Relaxed structures: Co(0001) on Na2O(111) (antifluorite structure)

The metal film is strained to fit the substrate, and the learned potential PET-MAD placed it. DFT then relaxed the substrate's upper half and the film's two nearest planes, with the rest of the film rigid.

The interface (28 Co, 18 Na and 9 O atoms), relaxed in r2SCAN+rVV10:
55
Lattice="-5.8101 3.3545 0 -5.8102 -3.3545 0 0 0 27.6906" pbc="T T F"
Na -5.812 -1.12 5.5
Na -7.748 2.235 5.5
Na -3.875 2.235 5.5
O -9.685 1.117 6.307
O -5.812 1.117 6.307
O -1.938 1.117 6.307
Na -7.748 -0.002 7.095
Na -3.875 -0.002 7.095
Na -5.812 3.353 7.095
Na -3.874 -2.237 8.681
Na -5.81 1.118 8.681
Na -1.937 1.118 8.681
O -7.747 0 9.472
O -3.873 0 9.472
O 0 0 9.472
Na -5.811 -1.119 10.264
Na -1.937 -1.118 10.264
Na -3.873 2.236 10.264
Na -7.747 0 11.886
Na -3.876 -0.001 11.887
Na -5.81 3.353 11.886
O -5.812 -1.12 12.615
O -1.938 -1.118 12.616
O -3.873 2.235 12.615
Na -9.684 1.116 13.524
Na -5.812 1.118 13.529
Na -1.938 1.118 13.519
Co -6.388 -1.755 16.311
Co -8.906 -1.28 16.305
Co -2.248 -0.342 16.308
Co -4.732 0.146 16.338
Co -7.24 0.625 16.336
Co -5.57 2.56 16.338
Co -3.913 -2.246 16.401
Co -5.311 -2.72 18.241
Co -3.625 -0.79 18.239
Co -6.12 -0.326 18.223
Co -8.606 0.139 18.239
Co -1.975 1.113 18.2
Co -4.464 1.597 18.222
Co -6.959 2.068 18.222
Co -3.91 -2.242 20.252
Co -6.4 -1.762 20.252
Co -8.89 -1.283 20.252
Co -2.25 -0.325 20.252
Co -4.74 0.154 20.252
Co -7.23 0.634 20.252
Co -5.57 2.55 20.252
Co -5.293 -2.721 22.255
Co -3.633 -0.804 22.255
Co -6.123 -0.325 22.255
Co -8.613 0.154 22.255
Co -1.973 1.113 22.255
Co -4.463 1.592 22.255
Co -6.953 2.071 22.255

The substrate's slab alone (18 Na and 9 O atoms), relaxed in r2SCAN+rVV10:
27
Lattice="-5.8101 3.3545 0 -5.8102 -3.3545 0 0 0 27.6906" pbc="T T F"
Na -5.812 -1.12 5.5
Na -7.748 2.235 5.5
Na -3.875 2.235 5.5
O -9.685 1.117 6.307
O -5.812 1.117 6.307
O -1.938 1.117 6.307
Na -7.748 -0.002 7.095
Na -3.875 -0.002 7.095
Na -5.812 3.353 7.095
Na -3.874 -2.237 8.681
Na -5.81 1.118 8.681
Na -1.937 1.118 8.681
O -7.747 0 9.472
O -3.873 0 9.472
O 0 0 9.472
Na -5.811 -1.119 10.263
Na -1.937 -1.119 10.263
Na -3.874 2.236 10.263
Na -7.749 -0.001 11.848
Na -3.875 -0.001 11.848
Na -0.002 -0.001 11.848
O -5.812 -1.12 12.636
O -7.749 2.234 12.636
O -3.875 2.234 12.636
Na -3.877 -2.238 13.443
Na -5.813 1.116 13.443
Na -1.94 1.116 13.443

The strained film alone (28 Co atoms), relaxed in r2SCAN+rVV10:
28
Lattice="-5.8101 3.3545 0 -5.8102 -3.3545 0 0 0 27.6906" pbc="T T F"
Co -3.941 -2.25 15.852
Co -6.431 -1.771 15.852
Co -8.921 -1.292 15.852
Co -2.281 -0.333 15.852
Co -4.771 0.146 15.852
Co -7.261 0.625 15.852
Co -5.601 2.542 15.852
Co -5.324 -2.728 17.744
Co -3.664 -0.811 17.744
Co -6.154 -0.332 17.744
Co -8.644 0.148 17.744
Co -2.004 1.106 17.744
Co -4.494 1.585 17.744
Co -6.984 2.064 17.744
Co -3.942 -2.251 19.75
Co -6.432 -1.771 19.75
Co -8.922 -1.292 19.75
Co -2.282 -0.334 19.75
Co -4.772 0.146 19.75
Co -7.262 0.625 19.75
Co -5.602 2.541 19.75
Co -5.325 -2.73 21.753
Co -3.665 -0.813 21.753
Co -6.155 -0.334 21.753
Co -8.645 0.146 21.753
Co -2.005 1.104 21.753
Co -4.495 1.583 21.753
Co -6.985 2.062 21.753
